Relaxed structures from a DFT study of an O vacancy holding one H in amorphous In-Zn oxide (In:Zn = 2:1)

They can include metastable forms and reference structures, such as a clean host or a free molecule. Learned potentials proposed many of the starting structures, and made any amorphous part.

A periodic cell (HIn48O95Zn24, charge +1), relaxed in r2SCAN:
168
Lattice="12.9793 0 0 0 12.9793 0 0 0 12.9793" pbc="T T T"
O 10.478 5.182 0.028
In 7.462 1.647 0.371
O 0.584 1.817 0.449
In 12.537 10.964 0.445
Zn 10.337 3.28 0.462
In 4.223 7.698 0.547
In 10.275 8.633 0.498
O 10.91 12.515 0.572
O 4.684 5.723 0.748
O 2.138 7.066 0.656
O 12.017 7.23 0.739
O 8.967 10.482 0.682
Zn 7.595 6.789 0.831
Zn 7.137 9.942 0.795
O 5.348 1.348 0.988
In 2.647 4.954 1.02
O 6.276 8.231 1.052
O 3.991 9.713 1.117
O 8.556 3.155 1.157
Zn 1.994 0.528 1.266
O 7.736 0.11 1.76
O 11.42 9.809 1.835
In 5.623 12.335 1.794
O 9.241 7.371 1.912
Zn 0.612 7.465 1.865
O 0.754 12.005 1.878
In 0.396 3.131 1.995
In 2.273 10.475 2.019
In 10.821 5.899 2.139
O 11.329 3.743 2.154
In 9.652 12.026 2.23
O 3.472 12.333 2.173
O 1.006 5.109 2.435
O 2.209 1.963 2.624
O 7.151 5.801 2.605
O 3.826 4.112 2.741
Zn 8.158 4.122 2.733
O 6.471 10.591 2.665
In 4.323 2.109 2.826
In 5.151 5.628 2.928
In 5.098 9.075 2.927
O 3.908 7.336 2.972
O 1.099 8.986 3.051
O 9.73 1.059 3.452
O 12.076 7.062 3.481
Zn 12.875 12.7 3.498
O 12.756 1.743 3.579
O 5.528 0.518 3.66
In 11.922 9.317 3.753
O 11.311 11.636 3.847
In 7.607 0.961 3.854
O 9.532 5.277 3.892
In 8.331 7.117 3.921
In 10.933 2.637 3.985
O 3.513 10.155 3.99
O 8.527 11.809 4.041
O 7.317 3.033 4.085
Zn 3.357 12.351 4.092
Zn 2.545 8.191 4.257
O 6.462 8.221 4.339
In 0.427 5.698 4.385
In 7.493 10.125 4.523
O 9.227 8.926 4.693
In 1.516 2.021 4.772
O 1.374 12.831 4.816
O 3.669 2.139 4.931
O 11.915 4.251 5.006
O 5.356 5.074 5.005
O 1.64 4.224 5.334
In 10.055 12.547 5.293
Zn 7.242 4.337 5.462
O 1.373 7.177 5.625
In 3.68 4.099 5.771
O 11.967 9.402 5.798
O 10.776 1.484 5.934
In 10.3 5.192 5.944
O 7.629 6.252 5.863
O 3.889 8.142 5.859
O 8.061 0.631 6.005
In 5.584 6.945 5.981
O 3.659 12.299 5.999
In 4.027 10.217 6.093
O 6.216 10.658 6.108
Zn 4.379 1.131 6.42
Zn 0.441 8.615 6.733
In 10.078 9.228 6.662
Zn 6.657 12.504 6.747
O 10.108 7.067 6.834
In 1.572 12.136 6.793
O 0.839 2.208 6.911
O 8.725 3.98 6.851
Zn 0.46 4.227 6.944
O 1.882 10.052 7.007
O 9.79 11.339 7.014
Zn 2.764 7.048 7.064
In 9.17 2.004 7.206
Zn 12.129 1.361 7.298
O 3.931 5.527 7.315
H 5.628 0.75 7.378
O 3.696 2.74 7.467
O 11.667 4.848 7.641
Zn 8.092 7.096 7.583
O 12.764 12.592 7.766
O 6.007 7.556 7.926
O 8.374 9.052 7.969
In 6.397 9.682 8.186
O 4.353 10.326 8.227
O 12.958 7.721 8.424
O 2.629 12.95 8.518
O 6.353 3.556 8.646
O 6.746 11.74 8.616
In 2.093 2.014 8.659
O 10.934 2.205 8.659
Zn 8.044 4.519 8.721
In 11.063 6.646 8.67
In 8.929 11.848 8.817
O 8.421 0.995 8.886
In 4.341 4.153 8.924
O 1.149 4.607 8.869
O 2.853 7.71 8.951
In 2.471 9.787 9.099
In 4.5 12.245 9.185
O 8.772 6.247 9.291
Zn 1.242 6.5 9.369
O 10.534 8.615 9.351
In 12.214 3.697 9.467
O 0.658 10.497 9.823
In 12.705 12.465 9.788
In 4.871 7.502 9.852
In 6.922 2.066 9.966
O 0.481 1.996 10.08
O 10.594 12.532 10.144
O 3.372 2.638 10.234
In 8.555 8.616 10.23
O 6.42 8.882 10.228
O 8.703 3.48 10.321
In 12.302 9.001 10.296
In 9.857 1.634 10.447
O 11.359 5.379 10.417
O 4.705 5.533 10.427
O 5.582 0.435 10.529
O 8.433 10.804 10.604
O 3.436 11.063 10.66
O 0.519 7.396 11.075
Zn 6.934 12.048 11.257
In 9.145 5.456 11.374
O 3.817 8.392 11.56
O 8.314 0.532 11.715
In 1.693 2.664 11.778
O 6.252 2.739 11.836
Zn 1.997 11.79 11.763
O 0.105 12.423 11.799
O 11.061 2.329 11.944
O 9.21 7.641 11.933
In 4.436 1.594 12.029
O 11.303 9.942 11.965
In 9.807 11.592 11.981
Zn 4.505 10.213 12.099
In 5.482 4.659 12.152
In 12.421 5.849 12.216
Zn 1.832 8.348 12.152
O 2.684 0.568 12.34
O 7.306 5.608 12.329
O 0.917 4.461 12.633
Zn 12.077 0.899 12.701
O 3.522 3.442 12.762
O 5.986 11.289 12.773
O 1.471 10.132 12.91

A periodic cell (HIn48O95Zn24, charge +1), relaxed in HSE06:
168
Lattice="12.9793 0 0 0 12.9793 0 0 0 12.9793" pbc="T T T"
O 10.467 5.174 0.02
In 7.438 1.665 0.366
O 0.588 1.825 0.449
In 12.545 10.958 0.447
Zn 10.313 3.28 0.482
In 4.232 7.691 0.546
In 10.278 8.626 0.513
O 10.915 12.489 0.563
O 4.683 5.725 0.731
O 2.149 7.064 0.669
O 12.005 7.207 0.727
O 8.98 10.485 0.702
Zn 7.597 6.805 0.823
Zn 7.134 9.963 0.805
O 5.336 1.343 0.966
In 2.653 4.954 1.018
O 6.272 8.244 1.053
O 3.979 9.694 1.112
O 8.529 3.152 1.169
Zn 2.006 0.532 1.264
O 7.741 0.131 1.75
O 11.467 9.771 1.824
In 5.627 12.359 1.8
O 9.252 7.367 1.922
Zn 0.604 7.462 1.851
O 0.761 11.998 1.875
In 0.394 3.122 1.994
In 2.277 10.469 1.999
In 10.821 5.9 2.144
O 11.331 3.75 2.169
In 9.644 12.067 2.225
O 3.479 12.314 2.178
O 1.039 5.064 2.453
O 2.216 1.949 2.637
O 7.139 5.816 2.611
O 3.865 4.099 2.694
Zn 8.148 4.139 2.737
O 6.444 10.608 2.665
In 4.318 2.108 2.832
In 5.147 5.628 2.925
In 5.091 9.076 2.914
O 3.923 7.333 2.971
O 1.112 8.993 3.037
O 9.737 1.078 3.458
O 12.118 7.047 3.451
Zn 12.875 12.707 3.495
O 5.558 0.567 3.631
O 12.771 1.758 3.587
In 11.974 9.312 3.732
O 11.298 11.651 3.83
In 7.621 0.989 3.851
O 9.534 5.317 3.902
In 8.315 7.122 3.918
In 10.954 2.634 3.999
O 3.512 10.139 3.992
O 8.524 11.818 4.028
O 7.356 3.047 4.108
Zn 3.293 12.325 4.086
Zn 2.555 8.193 4.258
O 6.452 8.233 4.323
In 0.437 5.683 4.376
In 7.471 10.144 4.501
O 9.169 8.93 4.695
In 1.524 2.027 4.78
O 1.359 12.841 4.839
O 3.663 2.155 4.939
O 11.899 4.265 5.006
O 5.329 5.091 5.005
O 1.646 4.223 5.332
In 10.043 12.541 5.286
Zn 7.237 4.352 5.473
O 1.376 7.171 5.62
In 3.677 4.1 5.798
O 11.942 9.369 5.765
O 10.781 1.456 5.945
In 10.29 5.203 5.946
O 7.617 6.261 5.866
O 3.899 8.151 5.864
O 8.067 0.635 5.996
In 5.592 6.963 5.96
O 3.655 12.283 5.976
In 4.042 10.218 6.089
O 6.221 10.653 6.103
Zn 4.341 1.124 6.437
In 10.044 9.228 6.614
Zn 0.423 8.609 6.73
Zn 6.668 12.501 6.743
O 10.097 7.077 6.835
In 1.592 12.142 6.803
O 0.841 2.212 6.921
O 8.737 3.968 6.854
Zn 0.463 4.235 6.943
O 1.878 10.064 7.011
O 9.799 11.336 7.017
Zn 2.787 7.04 7.059
In 9.179 1.996 7.199
Zn 12.136 1.355 7.322
O 3.94 5.513 7.335
H 5.603 0.715 7.394
O 3.688 2.746 7.477
O 11.648 4.864 7.631
Zn 8.085 7.105 7.599
O 12.802 12.596 7.797
O 6 7.576 7.903
O 8.392 9.062 7.987
In 6.408 9.682 8.181
O 4.364 10.341 8.218
O 12.929 7.724 8.426
O 2.672 0.004 8.483
O 6.763 11.728 8.609
In 2.089 2.026 8.676
O 10.946 2.218 8.671
O 6.368 3.511 8.677
Zn 8.059 4.483 8.735
In 11.041 6.645 8.667
O 1.135 4.65 8.832
In 8.92 11.842 8.818
O 8.446 0.993 8.879
In 4.375 4.131 8.928
O 2.859 7.726 8.947
In 2.48 9.79 9.079
In 4.505 12.248 9.183
O 8.762 6.226 9.297
In 12.224 3.731 9.44
Zn 1.233 6.522 9.367
O 10.521 8.56 9.433
In 4.873 7.499 9.836
O 0.644 10.428 9.808
In 12.643 12.322 9.778
In 6.952 2.039 10.003
O 0.504 2.112 10.101
O 3.38 2.651 10.23
O 6.425 8.864 10.204
O 10.572 12.508 10.15
O 8.716 3.472 10.342
In 8.546 8.62 10.254
In 12.298 8.947 10.32
In 9.872 1.638 10.443
O 11.367 5.383 10.414
O 4.744 5.536 10.403
O 5.569 0.434 10.524
O 8.434 10.81 10.619
O 3.425 11.057 10.639
O 0.525 7.382 11.092
Zn 6.933 12.065 11.278
In 9.136 5.46 11.379
O 3.835 8.377 11.563
O 8.264 0.584 11.685
In 1.689 2.698 11.787
O 6.227 2.755 11.834
Zn 2.004 11.807 11.758
O 0.103 12.408 11.762
In 4.422 1.615 12.015
O 11.013 2.278 11.988
O 9.167 7.656 11.97
O 11.316 9.933 11.973
In 9.819 11.555 11.988
In 5.488 4.676 12.139
Zn 4.497 10.208 12.097
In 12.408 5.83 12.216
Zn 1.849 8.34 12.159
O 2.688 0.576 12.339
O 7.311 5.599 12.336
Zn 12.098 0.885 12.684
O 3.5 3.456 12.745
O 0.909 4.474 12.653
O 5.977 11.289 12.778
O 1.473 10.138 12.904

A periodic cell (In48O96Zn24), relaxed in r2SCAN:
168
Lattice="12.9793 0 0 0 12.9793 0 0 0 12.9793" pbc="T T T"
O 10.583 5.138 0.056
In 7.445 1.588 0.26
O 0.494 1.802 0.41
Zn 10.358 3.235 0.41
In 12.557 11 0.445
In 4.307 7.669 0.502
O 2.209 7.046 0.647
In 10.329 8.628 0.58
O 10.944 12.515 0.558
O 4.764 5.679 0.678
Zn 7.668 6.782 0.747
O 12.08 7.227 0.786
Zn 7.162 9.948 0.786
O 9.013 10.454 0.797
O 5.364 1.368 0.955
In 2.723 4.943 1.039
O 6.334 8.21 1.037
O 8.555 3.1 1.058
O 4.008 9.686 1.11
Zn 1.956 0.552 1.257
O 7.726 0.122 1.756
In 5.644 12.327 1.753
In 0.393 3.174 1.934
O 9.304 7.335 1.945
Zn 0.704 7.366 1.912
O 11.511 9.814 1.853
O 0.773 12.016 1.881
In 2.314 10.498 2.017
O 11.315 3.709 2.145
O 3.487 12.366 2.145
In 10.861 5.867 2.176
In 9.67 12.057 2.245
O 1.043 5.147 2.485
O 7.229 5.759 2.524
O 2.199 2.023 2.557
O 3.875 4.12 2.725
Zn 8.192 4.052 2.672
O 6.477 10.595 2.668
In 4.31 2.097 2.785
In 5.234 5.625 2.862
In 5.114 9.069 2.915
O 3.959 7.31 2.955
O 1.182 8.959 3.04
O 9.737 1.038 3.428
O 12.108 7.044 3.512
Zn 12.88 12.744 3.485
O 5.505 0.51 3.633
O 12.767 1.785 3.562
In 12.048 9.293 3.73
O 11.341 11.653 3.847
In 7.599 0.921 3.868
O 9.544 5.22 3.916
In 8.34 7.074 3.898
In 10.923 2.635 3.986
O 3.567 10.21 3.985
O 7.416 3.004 4.09
O 8.539 11.802 4.054
Zn 3.433 12.388 4.094
Zn 2.609 8.191 4.266
O 6.481 8.21 4.32
In 0.429 5.677 4.454
In 7.481 10.133 4.548
O 9.204 8.896 4.646
In 1.496 2.083 4.776
O 1.393 12.886 4.779
O 3.657 2.165 4.884
O 5.451 5.054 4.917
O 11.908 4.244 5.043
In 10.079 12.552 5.296
O 1.654 4.234 5.391
Zn 7.303 4.341 5.45
O 1.41 7.19 5.623
In 3.726 4.147 5.689
O 3.935 8.201 5.84
O 12.029 9.342 5.765
O 10.73 1.525 5.909
O 7.674 6.271 5.867
O 8.045 0.602 6.025
In 10.303 5.112 6.006
In 5.604 6.928 5.976
O 3.62 12.332 6.035
In 4.076 10.268 6.109
O 6.268 10.677 6.192
Zn 4.27 1.208 6.438
In 10.109 9.141 6.524
In 1.504 12.145 6.74
Zn 0.491 8.61 6.759
O 0.797 2.213 6.918
O 8.71 3.978 6.916
O 10.176 7.007 6.864
O 9.893 11.234 6.923
Zn 2.796 7.064 7.04
O 1.899 10.075 6.997
Zn 6.807 12.501 7.031
O 4.107 5.655 7.135
In 9.114 1.966 7.242
Zn 0.598 4.25 7.177
Zn 12.097 1.378 7.274
O 3.59 2.858 7.427
Zn 8.115 7.092 7.604
O 12.621 12.52 7.619
O 11.736 4.713 7.822
O 5.397 0.648 7.852
O 6.077 7.595 7.91
O 8.48 9.106 7.997
In 6.424 9.681 8.223
O 4.389 10.401 8.254
O 0.03 7.693 8.439
O 2.291 12.946 8.605
O 10.815 1.896 8.666
In 2.017 2.077 8.673
O 6.191 3.816 8.743
O 1.795 4.834 8.678
In 11.15 6.631 8.688
In 9.145 11.255 8.836
O 7.073 11.612 8.801
O 8.115 1.237 8.912
In 4.036 4.367 8.878
Zn 7.997 4.475 8.862
O 2.938 7.765 8.907
In 2.476 9.798 9.08
In 4.249 12.346 9.144
O 8.72 6.322 9.345
In 6.219 1.886 9.448
Zn 1.353 6.547 9.409
O 10.55 8.535 9.481
In 12.595 12.281 9.633
In 11.578 3.543 9.731
O 0.601 10.406 9.745
In 4.891 7.511 9.855
O 0.436 2.435 10.076
O 10.504 12.356 10.085
O 3.441 2.535 10.179
O 9.276 3.7 10.165
In 8.534 8.419 10.315
O 6.434 8.838 10.253
In 9.519 1.467 10.425
In 12.322 8.926 10.39
O 11.467 5.52 10.491
O 4.558 5.59 10.483
O 5.445 0.243 10.621
O 3.344 11.054 10.654
O 8.51 10.535 10.753
Zn 6.937 11.899 11.034
O 0.636 7.395 11.112
In 9.252 5.465 11.418
O 6.298 2.638 11.604
O 3.845 8.431 11.56
O 0.059 12.442 11.636
Zn 1.945 11.852 11.722
O 8.348 0.289 11.784
O 10.932 2.265 11.778
In 1.686 2.683 11.784
In 4.437 1.561 12.021
In 5.532 4.575 12.034
O 11.344 9.903 12.028
In 9.782 11.53 12.043
O 9.176 7.581 12.102
Zn 4.502 10.255 12.081
Zn 1.901 8.402 12.202
O 2.631 0.607 12.339
O 7.347 5.536 12.262
In 12.531 5.87 12.275
Zn 12.038 0.9 12.549
O 3.538 3.434 12.706
O 6.027 11.258 12.734
O 0.935 4.425 12.796
O 1.488 10.187 12.905

A periodic cell (In48O96Zn24), relaxed in HSE06:
168
Lattice="12.9793 0 0 0 12.9793 0 0 0 12.9793" pbc="T T T"
O 10.577 5.129 0.052
In 7.428 1.585 0.257
O 0.492 1.816 0.411
Zn 10.34 3.232 0.417
In 4.323 7.658 0.495
In 12.553 10.992 0.46
O 2.235 7.028 0.639
In 10.329 8.625 0.593
O 10.944 12.497 0.558
O 4.774 5.676 0.658
Zn 7.663 6.787 0.747
O 12.076 7.2 0.789
Zn 7.159 9.969 0.794
O 9.023 10.458 0.812
O 5.352 1.354 0.938
In 2.738 4.934 1.02
O 6.333 8.221 1.032
O 8.532 3.09 1.054
O 3.995 9.661 1.108
Zn 1.962 0.551 1.256
O 7.727 0.131 1.753
In 5.644 12.346 1.769
In 0.399 3.173 1.939
Zn 0.722 7.316 1.894
O 9.311 7.329 1.95
O 11.535 9.783 1.86
O 0.781 12.004 1.886
In 2.312 10.481 1.998
O 11.322 3.712 2.155
In 10.853 5.859 2.178
O 3.491 12.34 2.156
In 9.663 12.088 2.252
O 1.074 5.122 2.496
O 7.214 5.765 2.529
O 2.206 2.01 2.564
O 3.907 4.102 2.67
Zn 8.174 4.054 2.666
O 6.45 10.605 2.671
In 4.306 2.094 2.794
In 5.225 5.62 2.86
In 5.108 9.067 2.904
O 3.975 7.304 2.951
O 1.198 8.931 3.015
O 9.722 1.076 3.431
O 12.129 7.007 3.502
Zn 12.877 12.747 3.486
O 5.529 0.556 3.614
O 12.787 1.804 3.573
In 12.095 9.218 3.701
O 11.306 11.703 3.82
In 7.606 0.947 3.869
O 9.537 5.252 3.923
In 8.321 7.077 3.892
In 10.944 2.628 3.996
O 3.556 10.185 3.989
O 7.419 3.018 4.098
O 8.522 11.815 4.052
Zn 3.356 12.355 4.091
Zn 2.622 8.185 4.268
O 6.468 8.22 4.308
In 0.439 5.654 4.455
In 7.461 10.145 4.533
O 9.153 8.893 4.651
In 1.501 2.087 4.791
O 1.375 12.894 4.807
O 3.648 2.179 4.895
O 5.419 5.065 4.913
O 11.887 4.255 5.043
In 10.06 12.547 5.295
O 1.658 4.23 5.399
Zn 7.298 4.355 5.448
O 1.411 7.181 5.618
In 3.724 4.144 5.721
O 12.016 9.31 5.719
O 10.736 1.501 5.915
O 7.656 6.278 5.866
O 3.938 8.206 5.85
O 8.06 0.609 6.028
In 10.296 5.128 6.002
In 5.6 6.936 5.968
O 3.616 12.317 6.017
In 4.09 10.267 6.108
O 6.271 10.674 6.189
Zn 4.253 1.196 6.446
In 10.098 9.142 6.484
Zn 0.479 8.608 6.749
In 1.518 12.147 6.758
O 0.8 2.221 6.936
O 8.725 3.975 6.91
O 10.174 7.013 6.866
O 9.92 11.223 6.924
Zn 2.806 7.056 7.044
O 1.892 10.084 7.005
Zn 6.819 12.505 7.033
O 4.123 5.653 7.143
In 9.128 1.969 7.239
Zn 0.607 4.255 7.205
Zn 12.101 1.368 7.288
O 3.589 2.859 7.441
Zn 8.109 7.104 7.608
O 12.659 12.529 7.66
O 11.733 4.728 7.827
O 5.403 0.641 7.85
O 6.073 7.62 7.888
O 8.498 9.118 7.995
In 6.436 9.687 8.219
O 4.398 10.412 8.249
O 0.017 7.697 8.435
O 2.34 12.966 8.578
O 10.812 1.903 8.674
In 2.017 2.073 8.685
O 1.819 4.88 8.664
In 11.148 6.639 8.686
O 6.188 3.807 8.763
In 9.154 11.207 8.832
O 7.102 11.608 8.794
O 8.118 1.289 8.916
In 4.035 4.368 8.885
Zn 8.004 4.462 8.871
O 2.943 7.791 8.91
In 2.477 9.812 9.069
In 4.263 12.343 9.142
O 8.706 6.325 9.349
In 6.214 1.883 9.443
Zn 1.35 6.576 9.415
O 10.551 8.513 9.518
In 12.552 12.219 9.646
In 11.564 3.557 9.721
O 0.592 10.378 9.748
In 4.891 7.521 9.842
O 0.446 2.506 10.075
O 10.485 12.329 10.078
O 3.427 2.549 10.177
O 9.295 3.712 10.177
O 6.447 8.821 10.227
In 8.535 8.412 10.329
In 9.52 1.467 10.424
In 12.315 8.913 10.414
O 11.472 5.525 10.487
O 4.593 5.6 10.464
O 5.438 0.257 10.612
O 3.337 11.053 10.641
O 8.515 10.525 10.76
Zn 6.944 11.915 11.046
O 0.626 7.4 11.126
In 9.257 5.474 11.419
O 6.278 2.645 11.611
O 3.863 8.423 11.564
O 0.051 12.437 11.623
Zn 1.939 11.858 11.715
O 8.35 0.296 11.784
O 10.911 2.239 11.79
In 1.673 2.702 11.788
In 4.422 1.577 12.015
In 5.551 4.589 12.016
O 11.347 9.902 12.044
O 9.181 7.585 12.11
Zn 4.493 10.255 12.087
In 9.777 11.518 12.052
Zn 1.915 8.394 12.208
O 2.627 0.614 12.336
O 7.36 5.536 12.259
In 12.518 5.857 12.274
Zn 12.042 0.892 12.553
O 3.517 3.44 12.684
O 6.019 11.263 12.736
O 0.93 4.437 12.802
O 1.48 10.188 12.906

A periodic cell (In48O96Zn24), relaxed in r2SCAN:
168
Lattice="12.9793 0 0 0 12.9793 0 0 0 12.9793" pbc="T T T"
O 10.529 5.156 0.049
In 7.46 1.599 0.256
O 0.564 1.796 0.445
Zn 10.325 3.255 0.461
In 4.263 7.663 0.521
In 10.295 8.621 0.515
In 12.548 10.955 0.455
O 2.169 7.041 0.639
O 10.941 12.5 0.609
O 4.72 5.676 0.69
O 12.047 7.212 0.747
O 8.997 10.464 0.746
Zn 7.613 6.763 0.802
Zn 7.163 9.921 0.807
O 5.372 1.365 0.966
In 2.674 4.93 0.986
O 8.515 3.124 1.096
O 6.3 8.206 1.058
O 3.995 9.677 1.111
Zn 1.986 0.512 1.273
O 7.717 0.126 1.758
O 11.48 9.762 1.84
In 5.637 12.32 1.751
O 9.254 7.346 1.914
Zn 0.647 7.45 1.855
O 0.765 11.987 1.89
In 0.392 3.121 1.983
In 2.295 10.47 2.03
In 10.828 5.874 2.14
O 11.321 3.714 2.161
In 9.626 12.057 2.242
O 3.485 12.323 2.15
O 1.009 5.102 2.421
O 2.211 1.958 2.613
O 7.164 5.78 2.583
O 3.821 4.109 2.716
Zn 8.132 4.073 2.695
O 6.475 10.587 2.671
In 4.327 2.108 2.81
In 5.165 5.613 2.889
In 5.104 9.065 2.917
O 3.925 7.318 2.96
O 1.131 8.958 3.056
O 9.689 1.075 3.459
O 12.062 7.043 3.489
Zn 12.863 12.685 3.494
O 5.476 0.479 3.644
O 12.749 1.734 3.571
In 11.937 9.286 3.753
O 11.28 11.644 3.837
In 7.561 0.946 3.873
O 9.512 5.228 3.879
In 8.324 7.1 3.908
In 10.928 2.627 3.993
O 7.225 3.021 4.043
O 3.549 10.18 3.994
O 8.494 11.825 4.062
Zn 3.469 12.365 4.101
Zn 2.567 8.182 4.259
O 6.458 8.218 4.341
In 0.418 5.688 4.377
In 7.471 10.132 4.552
O 9.209 8.921 4.67
In 1.511 1.997 4.765
O 1.368 12.818 4.799
O 3.668 2.166 4.918
O 11.903 4.248 5.026
O 5.341 5.084 4.974
O 1.601 4.203 5.323
In 10.034 12.55 5.3
Zn 7.215 4.313 5.451
O 1.374 7.167 5.611
In 3.64 4.147 5.728
O 7.619 6.237 5.843
O 11.969 9.391 5.79
O 10.736 1.491 5.929
In 10.254 5.158 5.943
O 3.885 8.165 5.852
O 8.002 0.657 6.032
In 5.57 6.944 5.977
O 3.626 12.324 6.044
In 4.035 10.243 6.115
O 6.218 10.664 6.16
Zn 4.286 1.201 6.463
In 10.064 9.201 6.631
Zn 0.433 8.596 6.733
O 10.126 7.045 6.8
In 1.495 12.117 6.773
O 0.773 2.17 6.883
O 8.675 3.967 6.851
Zn 0.374 4.178 6.926
Zn 6.735 12.477 6.933
O 1.874 10.04 7.003
O 9.785 11.31 6.987
Zn 2.752 7.077 7.06
In 9.149 2.002 7.238
Zn 12.077 1.317 7.308
O 3.943 5.574 7.272
O 3.557 2.848 7.444
Zn 8.084 7.055 7.568
O 11.592 4.789 7.664
O 12.636 12.51 7.706
O 5.426 0.671 7.876
O 5.987 7.553 7.924
O 8.383 8.992 7.941
In 6.414 9.665 8.217
O 4.356 10.339 8.251
O 12.958 7.674 8.403
O 6.31 3.598 8.61
O 2.346 12.929 8.598
In 2.012 2.062 8.65
O 10.888 2.135 8.674
In 11.052 6.628 8.654
O 6.96 11.618 8.739
Zn 8.026 4.47 8.813
O 1.101 4.553 8.85
O 8.358 1 8.911
In 4.291 4.193 8.896
In 9.057 11.771 8.867
O 2.842 7.685 8.954
In 2.452 9.759 9.098
In 4.308 12.3 9.135
O 8.758 6.276 9.286
Zn 1.22 6.451 9.355
O 10.548 8.588 9.354
In 6.459 1.74 9.504
In 12.111 3.658 9.502
In 12.731 12.458 9.746
In 4.871 7.482 9.849
O 0.624 10.463 9.788
O 0.441 2.006 10.105
O 3.395 2.571 10.19
In 8.568 8.537 10.225
O 6.434 8.833 10.248
O 10.613 12.53 10.155
O 8.917 3.622 10.314
In 12.297 8.974 10.318
O 11.418 5.419 10.427
O 4.68 5.516 10.433
In 9.691 1.647 10.48
O 5.485 0.209 10.639
O 8.537 10.676 10.658
O 3.374 11.026 10.657
O 0.552 7.389 11.072
Zn 6.948 11.884 11.139
In 9.199 5.447 11.391
O 6.279 2.621 11.59
O 3.831 8.383 11.553
O 8.37 0.361 11.756
In 1.706 2.617 11.778
Zn 1.98 11.782 11.769
O 0.098 12.402 11.775
O 11.004 2.285 11.935
In 4.454 1.543 12.017
O 9.222 7.604 11.965
O 11.321 9.915 11.993
In 9.816 11.591 12.021
In 5.54 4.557 12.09
Zn 4.504 10.212 12.08
In 12.468 5.84 12.228
Zn 1.857 8.348 12.152
O 2.671 0.561 12.347
O 7.324 5.563 12.315
O 0.95 4.429 12.631
Zn 12.066 0.883 12.653
O 3.551 3.403 12.728
O 6.015 11.228 12.763
O 1.479 10.12 12.924
